Relaxed point defects in Y4Pt2GeAs (Pm)

Each is one defect in a periodic cell, named by the atoms that it adds and removes. Nearby atoms may have rearranged, and its site needn't be the most stable one. Unless it was free, the lattice is the bulk crystal's, which may come from another functional.

One interstitial H atom (As4Ge4HPt8Y16), relaxed in r2SCAN with the lattice free:
33
Lattice="0 -8.5073 0 -3.0413 21.2683 -7.4302 5.492 21.2683 -14.7492" pbc="T T T"
Y 2.496 29.787 -18.927
Y 2.496 34.003 -18.927
Pt 2.594 27.641 -16.989
Pt 2.449 23.388 -16.924
Ge 4.135 21.277 -16.293
Ge 4.135 25.498 -16.293
Y 1.176 25.65 -15.442
Y 1.176 29.633 -15.442
Y 3.921 14.88 -14.174
Y 3.956 19.134 -14.176
As 1.011 23.388 -13.356
As 1.045 19.134 -13.182
Pt 2.802 17.001 -12.587
Pt 2.802 21.267 -12.587
Y -0.26 16.988 -11.558
Y -0.26 21.28 -11.558
Y 2.717 10.627 -10.595
Y 2.711 14.88 -10.569
Pt -0.298 14.88 -9.581
Pt -0.334 19.134 -9.592
Ge 1.331 8.562 -8.956
Ge 1.331 12.691 -8.956
H 3.04 6.373 -8.365
Y -1.538 12.766 -8.074
Y -1.538 16.995 -8.074
Y 1.294 6.373 -6.891
Y 1.226 10.627 -6.816
As -1.761 10.627 -5.957
As -1.752 14.88 -5.947
Pt 0.048 4.253 -5.289
Pt 0.048 8.493 -5.289
Y -0.088 2.119 -3.29
Y -0.054 6.373 -3.305
